Relaxed point defects in W3Te2S4 (C2/c)

Each is one defect in a periodic cell, named by the atoms that it adds and removes. Nearby atoms may have rearranged, and its site needn't be the most stable one. Unless it was free, the lattice is the bulk crystal's, which may come from another functional.

One W vacancy (S24Te12W17, charge -2, atomic moments summing to 1.5 μB), relaxed in r2SCAN+rVV10:
53
Lattice="-9.8034 0 -0.0718 -4.9017 8.4993 -0.0359 1.0115 0 -13.5884" pbc="T T T"
Te -2.468 3.57 -12.173
Te -7.425 6.44 -12.225
Te -7.695 0.919 -11.988
S -4.241 0.744 -11.804
S -8.992 3.689 -11.776
S -4.129 6.389 -11.777
S -10.715 6.542 -11.759
S -0.923 0.696 -11.712
S -5.811 3.582 -11.614
W -10.579 4.62 -10.356
W -2.568 1.582 -10.297
W -12.394 7.338 -10.274
W -5.738 7.303 -10.256
W -9.064 7.441 -10.26
W -5.741 1.656 -10.183
W -7.436 4.644 -10.181
W -4.118 4.558 -10.223
S -2.419 3.539 -8.874
S -7.42 0.764 -8.762
S -4.115 0.752 -8.661
S -9.023 3.742 -8.711
S -4.174 6.393 -8.677
S -7.422 6.525 -8.747
Te -0.724 0.825 -8.432
Te -5.784 3.6 -8.282
Te -10.703 6.426 -8.337
Te -12.796 7.728 -5.46
Te -2.985 2.057 -5.387
Te -7.897 4.893 -5.421
S -9.523 2.052 -5.015
S -4.617 4.886 -4.974
S -9.52 7.72 -5.012
S -6.265 2.056 -4.911
S -11.166 4.889 -4.943
S -6.261 7.722 -4.914
W -7.944 1.126 -3.458
W -9.547 3.909 -3.479
W -6.245 3.968 -3.453
W -11.15 6.803 -3.489
W -7.937 6.793 -3.456
W -4.647 1.079 -3.444
W -1.342 1.133 -3.416
W -3.039 3.959 -3.418
W -4.643 6.744 -3.444
S -3.014 2.044 -1.968
S -7.915 4.879 -2.003
S -12.819 7.715 -2.034
S -9.549 2.061 -1.935
S -4.649 4.896 -1.899
S -9.552 7.73 -1.94
Te -6.293 2.059 -1.492
Te -11.184 4.895 -1.528
Te -6.28 7.725 -1.494

One W vacancy (S24Te12W17, charge -3, atomic moments summing to 0.8 μB), relaxed in r2SCAN+rVV10:
53
Lattice="-9.8034 0 -0.0718 -4.9017 8.4993 -0.0359 1.0115 0 -13.5884" pbc="T T T"
Te -2.463 3.564 -12.163
Te -7.414 6.454 -12.217
Te -7.639 0.892 -12.07
S -4.221 0.744 -11.807
S -9.005 3.703 -11.778
S -4.132 6.379 -11.771
S -10.718 6.561 -11.791
S -0.882 0.71 -11.654
S -5.821 3.58 -11.606
W -10.584 4.655 -10.354
W -2.566 1.578 -10.275
W -12.387 7.319 -10.276
W -9.065 7.441 -10.261
W -5.728 1.634 -10.198
W -4.121 4.555 -10.219
W -7.455 4.661 -10.189
W -5.719 7.301 -10.24
S -2.414 3.546 -8.873
S -7.455 0.773 -8.841
S -4.116 0.749 -8.658
S -9.037 3.733 -8.723
S -4.168 6.383 -8.667
S -7.417 6.53 -8.743
Te -0.766 0.823 -8.344
Te -5.802 3.589 -8.294
Te -10.699 6.43 -8.325
Te -12.795 7.729 -5.467
Te -2.985 2.053 -5.401
Te -7.897 4.892 -5.426
S -9.525 2.051 -5.015
S -4.617 4.884 -4.978
S -9.52 7.721 -5.01
S -6.267 2.058 -4.909
S -11.17 4.887 -4.942
S -6.26 7.722 -4.916
W -7.947 1.124 -3.457
W -9.548 3.909 -3.482
W -6.241 3.971 -3.454
W -11.151 6.802 -3.488
W -7.935 6.792 -3.455
W -4.647 1.081 -3.444
W -1.342 1.131 -3.418
W -3.044 3.957 -3.414
W -4.643 6.744 -3.446
S -3.014 2.041 -1.966
S -7.916 4.879 -2.003
S -12.82 7.713 -2.036
S -9.553 2.064 -1.935
S -4.65 4.898 -1.895
S -9.551 7.729 -1.941
Te -6.297 2.058 -1.484
Te -11.185 4.893 -1.522
Te -6.281 7.728 -1.486

One W vacancy (S24Te12W17, charge -1, atomic moments summing to 0.7 μB), relaxed in r2SCAN+rVV10:
53
Lattice="-9.8034 0 -0.0718 -4.9017 8.4993 -0.0359 1.0115 0 -13.5884" pbc="T T T"
Te -2.486 3.577 -12.194
Te -7.414 6.447 -12.234
Te -7.68 0.885 -12.013
S -4.231 0.749 -11.782
S -8.994 3.717 -11.791
S -4.129 6.368 -11.785
S -10.699 6.535 -11.764
S -0.9 0.691 -11.708
S -5.85 3.562 -11.587
W -10.601 4.612 -10.369
W -2.532 1.609 -10.315
W -12.388 7.317 -10.282
W -5.715 7.292 -10.259
W -9.042 7.435 -10.261
W -5.764 1.622 -10.17
W -4.13 4.545 -10.224
W -7.469 4.674 -10.169
S -2.43 3.542 -8.873
S -7.443 0.749 -8.792
S -4.08 0.763 -8.686
S -9.026 3.743 -8.734
S -4.165 6.377 -8.677
S -7.404 6.548 -8.732
Te -0.669 0.84 -8.436
Te -5.806 3.592 -8.279
Te -10.691 6.422 -8.34
Te -2.988 2.061 -5.377
Te -7.902 4.897 -5.409
Te -12.8 7.729 -5.449
S -9.524 2.055 -5.01
S -4.621 4.886 -4.971
S -9.523 7.723 -5.008
S -6.267 2.057 -4.905
S -11.169 4.891 -4.939
S -6.264 7.725 -4.91
W -7.947 1.129 -3.452
W -9.552 3.91 -3.474
W -11.152 6.805 -3.485
W -7.942 6.798 -3.451
W -4.65 1.08 -3.439
W -1.343 1.136 -3.413
W -6.248 3.97 -3.449
W -3.043 3.962 -3.414
W -4.648 6.745 -3.441
S -3.016 2.047 -1.964
S -7.918 4.882 -2.001
S -12.822 7.716 -2.031
S -9.553 2.064 -1.931
S -4.653 4.898 -1.897
S -9.555 7.732 -1.934
Te -6.294 2.061 -1.492
Te -11.186 4.898 -1.53
Te -6.282 7.728 -1.497

One interstitial S atom (S25Te12W18, charge -2), relaxed in r2SCAN+rVV10:
55
Lattice="-9.8034 0 -0.0718 -4.9017 8.4993 -0.0359 1.0115 0 -13.5884" pbc="T T T"
Te -7.385 0.824 -12.053
Te -7.368 6.51 -12.106
Te -2.475 3.604 -12.042
S -4.129 0.839 -11.587
S -8.992 3.649 -11.647
S -5.778 3.666 -11.552
S -10.645 6.486 -11.61
S -4.113 6.473 -11.638
S -0.816 0.844 -11.453
W -10.625 4.565 -10.155
W -12.318 7.4 -10.161
W -5.732 1.744 -10.076
W -8.998 1.811 -10.067
W -7.432 4.571 -10.06
W -4.116 4.616 -10.103
W -5.726 7.403 -10.106
W -9.002 7.471 -10.139
W -2.52 1.736 -10.044
S -7.392 0.797 -8.635
S -9.067 3.663 -8.562
S -2.5 3.662 -8.618
S -7.404 6.495 -8.646
S -4.13 6.464 -8.567
S -4.148 0.8 -8.532
Te -5.754 3.641 -8.152
Te -10.67 6.47 -8.224
Te -0.859 0.795 -8.108
Te -12.828 7.739 -5.584
Te -3.019 2.059 -5.495
Te -7.924 4.89 -5.51
S -9.537 7.71 -5.165
S -9.548 2.056 -5.119
S -11.18 4.877 -5.099
S -4.656 4.883 -5.13
S -6.314 2.063 -5.027
S -6.311 7.731 -5.042
W -11.179 6.789 -3.664
W -7.98 1.118 -3.571
W -4.688 1.062 -3.596
W -9.583 3.907 -3.592
W -6.258 3.982 -3.572
W -3.069 3.988 -3.584
W -4.682 6.737 -3.626
W -7.973 6.813 -3.572
W -1.381 1.127 -3.529
S -3.065 2.079 -2.151
S -12.866 7.69 -2.184
S -7.943 4.883 -2.124
S -9.614 7.716 -2.106
S -9.584 2.057 -2.047
S -4.672 4.927 -2.034
Te -11.225 4.904 -1.674
Te -6.291 2.048 -1.623
Te -6.332 7.735 -1.572
S -3.368 0.339 -0.027

One interstitial S atom (S25Te12W18, charge -1, atomic moments summing to 0.8 μB), loosely relaxed in r2SCAN+rVV10:
55
Lattice="-9.8034 0 -0.0718 -4.9017 8.4993 -0.0359 1.0115 0 -13.5884" pbc="T T T"
Te -7.353 0.812 -12.067
Te -2.441 3.6 -12.05
Te -7.337 6.462 -12.08
S -8.968 3.634 -11.656
S -4.07 0.806 -11.602
S -5.736 3.655 -11.566
S -10.616 6.475 -11.621
S -4.083 6.466 -11.648
S -0.762 0.832 -11.449
W -10.598 4.561 -10.164
W -12.287 7.39 -10.171
W -5.691 1.733 -10.106
W -2.473 1.728 -10.057
W -8.953 1.801 -10.075
W -7.396 4.558 -10.081
W -4.08 4.61 -10.113
W -8.973 7.445 -10.143
W -5.689 7.389 -10.108
S -7.371 6.478 -8.651
S -7.343 0.789 -8.647
S -4.111 0.792 -8.557
S -9.033 3.659 -8.575
S -2.469 3.651 -8.628
S -4.098 6.455 -8.574
Te -5.72 3.626 -8.169
Te -10.645 6.462 -8.228
Te -0.822 0.789 -8.115
Te -12.876 7.747 -5.567
Te -3.048 2.068 -5.494
Te -7.948 4.897 -5.502
S -9.578 7.712 -5.162
S -9.57 2.065 -5.114
S -11.21 4.879 -5.095
S -4.695 4.912 -5.103
S -6.344 2.074 -5.026
S -6.343 7.735 -5.022
W -11.223 6.79 -3.656
W -8.003 1.137 -3.557
W -4.724 1.07 -3.599
W -9.609 3.914 -3.585
W -6.298 3.984 -3.556
W -3.101 4 -3.578
W -8.016 6.811 -3.568
W -4.723 6.762 -3.581
W -1.402 1.141 -3.531
S -3.094 2.089 -2.167
S -12.888 7.709 -2.169
S -7.977 4.89 -2.11
S -9.666 7.714 -2.116
S -9.611 2.068 -2.037
S -4.704 4.929 -2.024
Te -11.255 4.906 -1.667
Te -6.311 2.053 -1.608
Te -6.418 7.786 -1.533
S -3.41 0.411 -0.035

One interstitial Te atom (S24Te13W18, charge -2), relaxed in r2SCAN+rVV10:
55
Lattice="-9.8034 0 -0.0718 -4.9017 8.4993 -0.0359 1.0115 0 -13.5884" pbc="T T T"
Te -7.34 3.527 -13.61
Te -7.424 0.9 -11.989
Te -7.426 6.515 -11.962
Te -2.541 3.729 -11.917
S -4.167 0.875 -11.526
S -9.093 3.742 -11.45
S -4.144 6.549 -11.501
S -10.728 6.568 -11.474
S -0.892 0.891 -11.419
S -5.773 3.74 -11.307
W -5.78 1.785 -9.976
W -2.57 1.809 -9.98
W -9.057 1.872 -10.005
W -10.702 4.648 -9.986
W -12.39 7.472 -9.984
W -9.065 7.525 -10.02
W -5.776 7.467 -10.003
W -7.487 4.653 -9.926
W -4.136 4.721 -9.911
S -7.458 0.887 -8.52
S -2.547 3.698 -8.477
S -7.452 6.583 -8.524
S -4.173 0.866 -8.446
S -9.122 3.701 -8.427
S -4.214 6.566 -8.411
Te -10.707 6.546 -8.085
Te -0.924 0.867 -8.046
Te -5.799 3.69 -8.032
Te -7.879 4.958 -5.569
Te -12.787 7.778 -5.562
Te -2.977 2.123 -5.518
S -9.486 2.083 -5.213
S -9.513 7.779 -5.202
S -6.252 2.104 -5.076
S -11.193 4.961 -5.106
S -4.589 4.954 -5.119
S -6.222 7.769 -5.097
W -9.566 3.946 -3.706
W -7.918 6.898 -3.666
W -4.63 1.115 -3.643
W -7.918 1.196 -3.608
W -1.318 1.169 -3.62
W -6.219 4.01 -3.625
W -3.037 4.01 -3.563
W -4.638 6.794 -3.577
W -11.113 6.873 -3.639
S -7.922 4.968 -2.309
S -9.557 2.115 -2.162
S -12.797 7.771 -2.182
S -3.005 2.078 -2.135
S -9.522 7.802 -2.095
S -4.645 4.941 -2.039
Te -11.147 4.934 -1.689
Te -6.279 7.792 -1.656
Te -6.249 2.114 -1.62

One interstitial Te atom (S24Te13W18, charge -1, atomic moments summing to 0.8 μB), loosely relaxed in r2SCAN+rVV10:
55
Lattice="-9.8034 0 -0.0718 -4.9017 8.4993 -0.0359 1.0115 0 -13.5884" pbc="T T T"
Te -7.41 0.929 -11.987
Te -7.415 6.574 -11.953
Te -2.524 3.743 -11.93
S -4.156 0.899 -11.528
S -9.061 3.75 -11.465
S -10.7 6.587 -11.488
S -4.144 6.57 -11.515
S -0.882 0.913 -11.423
S -5.757 3.756 -11.3
W -5.764 1.804 -9.972
W -2.56 1.83 -9.981
W -9.048 1.884 -10.008
W -10.681 4.668 -10.013
W -12.371 7.505 -10.027
W -5.766 7.499 -10.002
W -9.053 7.556 -10.016
W -7.467 4.685 -9.933
W -4.114 4.74 -9.931
S -7.446 0.902 -8.528
S -2.525 3.724 -8.489
S -7.441 6.606 -8.52
S -4.167 0.893 -8.443
S -9.108 3.727 -8.448
S -4.186 6.592 -8.432
Te -10.709 6.567 -8.105
Te -0.911 0.893 -8.046
Te -5.784 3.717 -8.038
Te -7.897 4.925 -5.552
Te -2.992 2.094 -5.501
Te -12.802 7.756 -5.542
S -9.508 2.036 -5.195
S -9.523 7.746 -5.178
S -6.26 2.058 -5.076
S -11.21 4.941 -5.116
S -4.599 4.933 -5.121
S -6.245 7.733 -5.084
W -9.609 3.9 -3.709
W -4.647 1.086 -3.615
W -1.338 1.129 -3.595
W -7.931 1.167 -3.592
W -6.207 3.961 -3.633
W -3.048 3.996 -3.563
W -11.133 6.836 -3.625
W -4.66 6.762 -3.564
W -7.932 6.866 -3.637
S -7.936 4.892 -2.344
S -12.815 7.74 -2.17
S -9.582 2.081 -2.141
S -3.014 2.062 -2.126
S -9.54 7.764 -2.078
S -4.657 4.907 -2.034
Te -11.171 4.905 -1.685
Te -6.255 2.085 -1.626
Te -6.293 7.754 -1.631
Te -8.325 3.798 -0.068

One interstitial W atom (S24Te12W19, charge +4), relaxed in r2SCAN+rVV10:
55
Lattice="-9.8034 0 -0.0718 -4.9017 8.4993 -0.0359 1.0115 0 -13.5884" pbc="T T T"
W -5.002 2.195 -12.759
Te -7.363 0.801 -12.24
Te -2.554 3.53 -12.248
Te -7.427 6.393 -12.124
S -9.112 3.606 -11.717
S -10.698 6.4 -11.682
S -4.13 6.449 -11.704
S -4.008 0.579 -11.604
S -0.846 0.747 -11.585
S -5.868 3.751 -11.439
W -9.03 1.757 -10.199
W -10.732 4.508 -10.207
W -5.747 7.341 -10.177
W -12.318 7.359 -10.232
W -5.73 1.679 -10.122
W -2.505 1.664 -10.127
W -7.576 4.535 -10.114
W -4.107 4.623 -10.131
W -9.095 7.311 -10.138
S -7.427 0.758 -8.726
S -2.567 3.568 -8.658
S -7.433 6.434 -8.676
S -4.158 0.725 -8.594
S -9.169 3.577 -8.624
S -4.153 6.448 -8.62
Te -0.872 0.742 -8.182
Te -5.812 3.609 -8.202
Te -10.757 6.383 -8.221
Te -3.008 2.067 -5.453
Te -7.926 4.908 -5.497
Te -12.814 7.724 -5.527
S -9.552 2.062 -5.105
S -4.626 4.9 -5.071
S -9.531 7.72 -5.105
S -6.284 2.059 -4.984
S -11.185 4.894 -4.995
S -6.276 7.724 -4.985
W -8.002 1.114 -3.566
W -9.55 3.907 -3.553
W -6.268 4.017 -3.57
W -11.156 6.828 -3.561
W -4.637 1.064 -3.546
W -1.358 1.141 -3.495
W -3.077 3.961 -3.49
W -4.66 6.746 -3.524
W -7.962 6.802 -3.537
S -7.93 4.9 -2.087
S -12.842 7.721 -2.118
S -3.024 2.046 -2.05
S -9.574 2.06 -2.018
S -4.676 4.909 -1.981
S -9.551 7.734 -2.013
Te -6.328 2.071 -1.703
Te -11.201 4.903 -1.618
Te -6.298 7.731 -1.579

One interstitial W atom (S24Te12W19, charge +2), loosely relaxed in r2SCAN+rVV10:
55
Lattice="-9.8034 0 -0.0718 -4.9017 8.4993 -0.0359 1.0115 0 -13.5884" pbc="T T T"
Te -7.356 5.204 -13.208
Te -7.412 0.723 -12.094
Te -2.524 3.599 -12.05
W -7.383 7.356 -11.963
S -4.099 0.729 -11.707
S -0.939 0.753 -11.571
S -9.117 3.575 -11.638
S -10.667 6.414 -11.561
S -4.177 6.417 -11.589
S -5.741 3.564 -11.497
W -7.473 4.652 -10.176
W -5.757 1.62 -10.104
W -9.055 1.716 -10.147
W -2.567 1.688 -10.078
W -10.688 4.5 -10.13
W -4.125 4.568 -10.07
W -12.361 7.343 -10.134
W -9.05 7.394 -10.043
W -5.764 7.352 -10.005
S -7.448 0.76 -8.657
S -9.028 3.605 -8.641
S -2.541 3.577 -8.594
S -7.444 6.427 -8.566
S -4.181 0.77 -8.524
S -4.139 6.384 -8.501
Te -5.854 3.596 -8.219
Te -0.9 0.807 -8.102
Te -10.741 6.379 -8.146
Te -7.902 4.976 -5.465
Te -12.794 7.812 -5.475
Te -2.996 2.147 -5.408
S -9.512 2.13 -5.079
S -9.549 7.832 -5.096
S -6.263 2.129 -4.974
S -11.178 4.979 -5.004
S -4.602 4.975 -5.047
S -6.225 7.83 -4.997
W -9.587 3.976 -3.557
W -7.932 6.958 -3.584
W -7.939 1.223 -3.503
W -4.658 1.162 -3.493
W -1.326 1.219 -3.474
W -6.207 4.035 -3.534
W -3.04 4.052 -3.476
W -4.649 6.819 -3.498
W -11.136 6.886 -3.537
S -7.911 5.024 -2.26
S -12.817 7.798 -2.096
S -3.01 2.129 -2.027
S -9.547 2.15 -1.984
S -4.646 4.972 -1.957
S -9.528 7.815 -2.001
Te -11.202 4.979 -1.587
Te -6.287 7.816 -1.569
Te -6.287 2.151 -1.544

One interstitial W atom (S24Te12W19, charge +3, atomic moments summing to 0.9 μB), relaxed in r2SCAN+rVV10:
55
Lattice="-9.8034 0 -0.0718 -4.9017 8.4993 -0.0359 1.0115 0 -13.5884" pbc="T T T"
W -4.97 2.19 -12.776
Te -7.35 0.799 -12.233
Te -2.553 3.533 -12.244
Te -7.416 6.4 -12.116
S -9.097 3.609 -11.714
S -10.686 6.403 -11.678
S -4.129 6.444 -11.701
S -4.006 0.571 -11.617
S -0.839 0.752 -11.593
S -5.863 3.745 -11.464
W -9.027 1.756 -10.201
W -10.721 4.508 -10.208
W -12.314 7.346 -10.228
W -5.735 7.353 -10.172
W -2.499 1.647 -10.129
W -5.731 1.699 -10.115
W -7.553 4.542 -10.114
W -4.126 4.623 -10.128
W -9.076 7.317 -10.133
S -7.422 0.752 -8.732
S -2.563 3.565 -8.673
S -7.422 6.441 -8.67
S -4.158 0.73 -8.594
S -9.158 3.577 -8.63
S -4.152 6.448 -8.614
Te -0.866 0.75 -8.177
Te -5.809 3.615 -8.193
Te -10.754 6.381 -8.225
Te -3.013 2.069 -5.45
Te -7.939 4.91 -5.496
Te -12.824 7.726 -5.522
S -9.559 2.063 -5.106
S -4.633 4.902 -5.07
S -9.539 7.712 -5.105
S -6.289 2.059 -4.985
S -11.194 4.892 -4.998
S -6.282 7.722 -4.983
W -8.009 1.124 -3.564
W -9.559 3.906 -3.551
W -6.284 4.021 -3.57
W -11.166 6.823 -3.56
W -4.639 1.053 -3.544
W -1.364 1.142 -3.493
W -3.084 3.962 -3.491
W -4.666 6.744 -3.521
W -7.969 6.798 -3.534
S -7.939 4.895 -2.081
S -12.848 7.725 -2.117
S -3.032 2.045 -2.048
S -9.579 2.061 -2.013
S -4.688 4.906 -1.98
S -9.562 7.729 -2.011
Te -6.32 2.074 -1.723
Te -11.21 4.901 -1.618
Te -6.304 7.73 -1.579

One interstitial W atom (S24Te12W19, charge +1, atomic moments summing to 0.8 μB), loosely relaxed in r2SCAN+rVV10:
55
Lattice="-9.8034 0 -0.0718 -4.9017 8.4993 -0.0359 1.0115 0 -13.5884" pbc="T T T"
Te -7.39 5.266 -13.226
Te -7.411 0.719 -12.073
Te -2.524 3.588 -12.037
W -7.394 7.334 -11.875
S -4.097 0.716 -11.714
S -0.918 0.731 -11.555
S -9.103 3.572 -11.633
S -4.174 6.423 -11.574
S -5.761 3.558 -11.497
S -10.689 6.415 -11.546
W -7.476 4.635 -10.161
W -5.754 1.609 -10.095
W -9.056 1.72 -10.132
W -2.561 1.669 -10.077
W -10.683 4.497 -10.122
W -4.136 4.561 -10.068
W -12.366 7.336 -10.107
W -9.097 7.396 -10.021
W -5.699 7.383 -9.966
S -7.445 0.763 -8.641
S -9.028 3.607 -8.624
S -2.545 3.566 -8.602
S -7.438 6.439 -8.578
S -4.18 0.769 -8.511
S -4.131 6.352 -8.465
Te -5.856 3.589 -8.214
Te -0.892 0.823 -8.079
Te -10.751 6.356 -8.119
Te -7.901 4.981 -5.486
Te -12.796 7.818 -5.488
Te -2.995 2.149 -5.419
S -9.513 2.134 -5.089
S -4.597 4.978 -5.067
S -9.547 7.833 -5.111
S -6.264 2.127 -4.994
S -11.178 4.98 -5.014
S -6.23 7.833 -5.01
W -9.581 3.982 -3.569
W -6.2 4.038 -3.561
W -11.137 6.888 -3.552
W -7.933 6.956 -3.595
W -7.938 1.228 -3.516
W -4.657 1.165 -3.512
W -1.325 1.221 -3.485
W -3.04 4.055 -3.49
W -4.651 6.822 -3.517
S -7.896 5.018 -2.277
S -12.819 7.801 -2.111
S -3.011 2.134 -2.039
S -9.546 2.157 -1.997
S -4.648 4.977 -1.972
S -9.533 7.82 -2.02
Te -6.283 2.16 -1.562
Te -11.202 4.981 -1.598
Te -6.284 7.817 -1.58

Te in place of one W atom (S24Te13W17, charge +2), loosely relaxed in r2SCAN+rVV10:
54
Lattice="-9.8034 0 -0.0718 -4.9017 8.4993 -0.0359 1.0115 0 -13.5884" pbc="T T T"
Te -7.271 0.751 -12.309
Te -7.426 6.47 -12.257
Te -2.466 3.581 -12.171
S -4.151 0.716 -11.864
S -1.099 0.661 -11.753
S -9.007 3.792 -11.814
S -4.151 6.42 -11.766
S -10.679 6.532 -11.827
S -5.805 3.627 -11.667
W -10.629 4.685 -10.359
W -5.618 1.672 -10.279
W -12.321 7.312 -10.304
W -9.075 7.427 -10.27
Te -9.086 1.388 -10.221
W -2.686 1.622 -10.235
W -4.131 4.556 -10.236
W -7.433 4.684 -10.226
W -5.769 7.326 -10.234
S -2.45 3.586 -8.838
S -9.026 3.772 -8.758
S -7.21 0.715 -8.73
S -4.158 6.419 -8.693
S -7.448 6.507 -8.746
S -4.199 0.734 -8.629
Te -5.804 3.613 -8.312
Te -10.709 6.429 -8.293
Te -1.07 0.713 -8.15
Te -3.004 2.066 -5.352
Te -7.903 4.897 -5.391
Te -12.803 7.733 -5.427
S -9.525 2.061 -4.997
S -4.625 4.887 -4.957
S -9.526 7.722 -4.997
S -6.268 2.06 -4.887
S -11.171 4.89 -4.924
S -6.269 7.725 -4.882
W -9.555 3.913 -3.462
W -11.149 6.808 -3.475
W -7.949 1.136 -3.441
W -4.652 1.076 -3.426
W -1.344 1.142 -3.4
W -6.25 3.976 -3.434
W -3.048 3.965 -3.4
W -4.652 6.742 -3.428
W -7.951 6.797 -3.437
S -3.017 2.05 -1.958
S -7.921 4.886 -1.989
S -12.82 7.72 -2.036
S -9.552 2.069 -1.922
S -4.653 4.899 -1.884
S -9.556 7.732 -1.924
Te -6.286 2.065 -1.492
Te -11.188 4.899 -1.528
Te -6.28 7.734 -1.496

Te in place of one W atom (S24Te13W17, charge +1, atomic moments summing to 0.8 μB), loosely relaxed in r2SCAN+rVV10:
54
Lattice="-9.8034 0 -0.0718 -4.9017 8.4993 -0.0359 1.0115 0 -13.5884" pbc="T T T"
Te -7.25 0.728 -12.338
Te -2.466 3.588 -12.151
Te -7.432 6.462 -12.243
S -4.16 0.726 -11.84
S -9.024 3.766 -11.786
S -4.15 6.432 -11.771
S -10.677 6.516 -11.816
S -1.098 0.682 -11.745
S -5.793 3.635 -11.66
Te -9.049 1.393 -10.25
W -5.643 1.684 -10.268
W -10.628 4.687 -10.317
W -12.323 7.316 -10.304
W -9.078 7.427 -10.263
W -2.676 1.631 -10.222
W -4.115 4.578 -10.228
W -7.444 4.654 -10.221
W -5.779 7.328 -10.239
S -2.465 3.588 -8.815
S -7.447 6.496 -8.751
S -7.212 0.703 -8.714
S -9.048 3.75 -8.74
S -4.166 6.434 -8.691
S -4.203 0.74 -8.636
Te -5.796 3.616 -8.309
Te -10.716 6.449 -8.283
Te -1.064 0.714 -8.166
Te -3.003 2.066 -5.358
Te -7.903 4.898 -5.398
Te -12.804 7.733 -5.432
S -9.524 2.058 -5.005
S -4.622 4.889 -4.967
S -9.524 7.721 -5.004
S -6.267 2.06 -4.897
S -11.169 4.89 -4.935
S -6.268 7.723 -4.892
W -9.552 3.911 -3.469
W -11.148 6.805 -3.482
W -7.948 1.135 -3.447
W -4.651 1.075 -3.434
W -1.344 1.141 -3.408
W -6.247 3.976 -3.444
W -3.046 3.967 -3.408
W -4.65 6.741 -3.434
W -7.95 6.798 -3.443
S -3.017 2.049 -1.96
S -7.92 4.884 -1.993
S -12.82 7.717 -2.037
S -9.554 2.068 -1.926
S -4.652 4.899 -1.888
S -9.558 7.732 -1.927
Te -6.283 2.07 -1.5
Te -11.187 4.9 -1.533
Te -6.281 7.734 -1.5

Te in place of one W atom (S24Te13W17, charge -1, atomic moments summing to 0.8 μB), loosely relaxed in r2SCAN+rVV10:
54
Lattice="-9.8034 0 -0.0718 -4.9017 8.4993 -0.0359 1.0115 0 -13.5884" pbc="T T T"
Te -7.252 0.701 -12.357
Te -7.424 6.452 -12.203
Te -2.468 3.59 -12.14
S -4.17 0.744 -11.821
S -9.029 3.753 -11.807
S -4.141 6.446 -11.757
S -10.674 6.499 -11.807
S -1.063 0.705 -11.734
S -5.775 3.641 -11.671
W -5.67 1.703 -10.251
W -10.639 4.667 -10.295
W -12.306 7.321 -10.289
W -9.081 7.433 -10.26
Te -8.974 1.503 -10.239
W -2.664 1.646 -10.211
W -7.437 4.605 -10.233
W -4.109 4.593 -10.22
W -5.783 7.343 -10.24
S -2.476 3.596 -8.787
S -7.445 6.471 -8.78
S -9.066 3.744 -8.712
S -4.171 6.445 -8.693
S -7.213 0.682 -8.646
S -4.208 0.752 -8.634
Te -5.788 3.622 -8.309
Te -10.707 6.452 -8.284
Te -1.05 0.699 -8.175
Te -3.005 2.048 -5.366
Te -7.901 4.879 -5.408
Te -12.806 7.711 -5.443
S -9.527 2.037 -5.009
S -4.622 4.87 -4.973
S -9.524 7.703 -5.007
S -6.269 2.04 -4.905
S -11.171 4.87 -4.94
S -6.269 7.703 -4.897
W -7.948 1.113 -3.452
W -9.553 3.892 -3.474
W -6.247 3.956 -3.451
W -11.15 6.784 -3.487
W -4.654 1.058 -3.436
W -1.347 1.12 -3.411
W -3.047 3.947 -3.41
W -4.651 6.722 -3.438
W -7.948 6.777 -3.446
S -3.02 2.029 -1.961
S -7.92 4.861 -1.996
S -12.822 7.695 -2.041
S -9.555 2.047 -1.931
S -4.656 4.879 -1.891
S -9.559 7.711 -1.931
Te -6.288 2.052 -1.497
Te -11.189 4.879 -1.531
Te -6.284 7.713 -1.495

W in place of one S atom (S23Te12W19, charge +2), relaxed in r2SCAN+rVV10:
54
Lattice="-9.8034 0 -0.0718 -4.9017 8.4993 -0.0359 1.0115 0 -13.5884" pbc="T T T"
Te -2.608 3.514 -12.38
Te -7.417 0.795 -12.272
Te -7.35 6.242 -12.32
W -5.327 2.913 -12.025
S -4.169 0.66 -11.873
S -9.106 3.471 -11.93
S -0.912 0.68 -11.795
S -10.707 6.368 -11.83
S -4.106 6.39 -11.837
W -7.322 4.227 -10.479
W -9.141 1.664 -10.352
W -10.713 4.444 -10.398
W -9.055 7.276 -10.362
W -5.74 7.291 -10.365
W -2.564 1.6 -10.345
W -4.163 4.531 -10.301
W -12.341 7.285 -10.328
W -5.783 1.431 -10.101
S -7.396 6.2 -9.011
S -9.065 3.534 -8.892
S -2.567 3.502 -8.865
S -7.593 0.65 -8.783
S -4.081 0.579 -8.722
S -4.202 6.386 -8.745
Te -10.689 6.298 -8.411
Te -0.964 0.665 -8.346
Te -5.795 3.483 -8.329
Te -7.898 5.048 -5.357
Te -12.79 7.891 -5.376
Te -3.004 2.206 -5.304
S -9.515 2.196 -4.951
S -4.618 5.047 -4.928
S -11.166 5.05 -4.88
S -9.528 7.889 -4.943
S -6.264 2.21 -4.802
S -6.264 7.876 -4.849
W -4.64 1.228 -3.35
W -7.957 1.281 -3.367
W -1.339 1.289 -3.353
W -9.551 4.054 -3.424
W -6.238 4.15 -3.39
W -3.047 4.121 -3.364
W -4.642 6.896 -3.388
W -11.148 6.965 -3.416
W -7.951 6.953 -3.397
S -7.925 5.041 -1.962
S -12.822 7.858 -1.967
S -9.567 2.219 -1.865
S -3 2.206 -1.914
S -9.549 7.876 -1.86
S -4.641 5.067 -1.841
Te -11.185 5.044 -1.489
Te -6.281 7.87 -1.455
Te -6.3 2.28 -1.408
